Relaxed structures: Co8NiB2Si4

One point defect at a time was put into Co8NiB2Si4: Co-on-B antisite; Co vacancy. The perfect cell has 30 atoms. Its lattice was held, and the atoms relaxed.

Co8NiB2Si4 (I-42m), relaxed in PBEsol:
{"group": "I-42m", "cell": {"a": 8.477, "c": 4.102}, "sites": [["B", "4c", 0, 0.5, 0], ["Co", "16j", 0.0772, 0.2964, 0.7468], ["Ni", "2b", 0, 0, 0.5], ["Si", "8i", 0.1576, 0.1576, 0.2118]]}

A neutral Co-on-B antisite in Co8NiB2Si4 (I-42m), 30-atom cell, spin-polarized, relaxed in PBEsol:
30
Lattice="-4.2383 -4.2383 -2.0512 4.2383 -4.2383 -2.0512 0 0 8.2046" pbc="T T T"
Co -0.022 -4.238 -2.051
Ni 4.22 -4.238 -2.051
Co 0.703 -6.098 -0.966
Co -1.895 -4.941 -1.032
Co 1.855 -3.568 -1.021
Co -0.67 -2.382 -0.967
Si -2.912 -2.921 -0.859
B 0.001 -4.258 0.013
Si 2.907 -2.908 0.916
Co -0.67 -5.957 0.993
Co 1.737 -4.89 1.035
Co -1.709 -3.599 1.03
Co 0.647 -2.553 1.014
Si 1.322 -7.126 1.162
Si -1.305 -1.347 1.22
Ni -4.22 -4.238 2.051
B 0.001 -4.238 2.051
Si -1.305 -7.13 2.882
Si 1.322 -1.35 2.94
Co 0.647 -5.923 3.088
Co -1.709 -4.878 3.073
Co 1.737 -3.586 3.067
Co -0.67 -2.52 3.109
Si 2.907 -5.569 3.186
B 0.001 -4.218 4.09
Si -2.912 -5.556 4.961
Co -0.67 -6.095 5.069
Co 1.855 -4.908 5.124
Co -1.895 -3.536 5.134
Co 0.703 -2.378 5.069

A neutral Co-on-B antisite in Co8NiB2Si4 (I-42m), 30-atom cell, spin-polarized, relaxed in r2SCAN (doubtful):
30
Lattice="-4.2559 -4.2559 -2.0415 4.2559 -4.2559 -2.0415 0 0 8.1659" pbc="T T T"
Si 1.328 -7.157 -2.896
Co -0.004 -4.256 -2.041
Ni 4.245 -4.256 -2.041
Si -1.347 -7.152 -1.129
Co -1.908 -4.925 -1.028
Co 1.881 -3.609 -1.014
Co -0.681 -2.39 -0.952
Co 0.684 -6.134 -0.945
B 0.002 -4.261 0.039
Co -0.653 -6.002 0.99
Co 1.763 -4.912 1.045
Co -1.744 -3.615 1.039
Co 0.652 -2.528 1.004
Si 1.35 -7.149 1.148
Si -1.327 -1.363 1.202
Ni -4.246 -4.256 2.041
B 0.004 -4.256 2.041
Si -1.327 -7.148 2.881
Si 1.35 -1.363 2.935
Co -1.744 -4.897 3.043
Co 1.763 -3.6 3.038
Co 0.652 -5.983 3.079
Co -0.653 -2.509 3.093
B 0.002 -4.251 4.044
Co -0.681 -6.122 5.035
Co 0.684 -2.377 5.028
Co 1.881 -4.903 5.096
Co -1.908 -3.586 5.111
Si -1.347 -1.359 5.212
Si 1.328 -1.355 6.979

A neutral Co vacancy in Co8NiB2Si4 (I-42m), 30-atom cell, relaxed in PBEsol:
29
Lattice="-4.2383 -4.2383 -2.0512 4.2383 -4.2383 -2.0512 0 0 8.2046" pbc="T T T"
Si 1.334 -7.141 -2.921
Ni 4.219 -4.242 -2.044
Si -1.32 -7.151 -1.179
Co -1.752 -4.856 -1.115
Co 0.641 -5.96 -1.029
Co 1.73 -3.572 -1.047
Co -0.636 -2.507 -1.018
Si 2.89 -5.582 -0.868
B -0.004 -4.227 -0.032
Si -2.887 -5.565 0.868
Co -0.631 -5.963 1.007
Co 1.716 -4.907 1.043
Co -1.704 -3.592 1.028
Co 0.678 -2.502 1.014
B -0.004 -4.228 2.07
Si -1.336 -7.131 2.92
Co 0.632 -5.961 3.102
Co -1.743 -4.854 3.096
Co 1.737 -3.587 3.067
Co -0.648 -2.51 3.097
Si -2.883 -2.936 3.346
B -0.022 -4.213 4.122
Ni 0 -0.02 4.152
Si -2.87 -5.499 4.97
Co -0.654 -5.929 5.108
Co 1.743 -4.91 5.124
Co 0.659 -2.547 5.117
Si -1.376 -1.493 5.216
B -0.021 -4.218 6.129

A neutral Co vacancy in Co8NiB2Si4 (I-42m), 30-atom cell, relaxed in r2SCAN:
29
Lattice="-4.2559 -4.2559 -2.0415 4.2559 -4.2559 -2.0415 0 0 8.1659" pbc="T T T"
Si 1.347 -7.162 -2.923
Ni 4.24 -4.263 -2.042
Si -1.335 -7.165 -1.158
Co -1.765 -4.872 -1.104
Co 0.645 -5.989 -1.026
Co 1.738 -3.595 -1.04
Co -0.642 -2.521 -1.014
Si 2.892 -5.618 -0.885
B -0.004 -4.244 -0.033
Si -2.883 -5.605 0.893
Co -0.628 -5.985 1.007
Co 1.727 -4.921 1.035
Co -1.711 -3.611 1.021
Co 0.684 -2.51 1.013
B -0.004 -4.246 2.065
Si -1.358 -7.139 2.932
Co 0.635 -5.987 3.084
Co -1.757 -4.863 3.091
Co 1.748 -3.605 3.059
Co -0.648 -2.521 3.076
Si -2.883 -2.925 3.29
B -0.024 -4.23 4.101
Ni -0.004 -0.021 4.128
Si -2.873 -5.55 4.961
Co -0.656 -5.951 5.087
Co 1.757 -4.93 5.099
Co 0.655 -2.564 5.094
Si -1.391 -1.506 5.175
B -0.025 -4.236 6.102
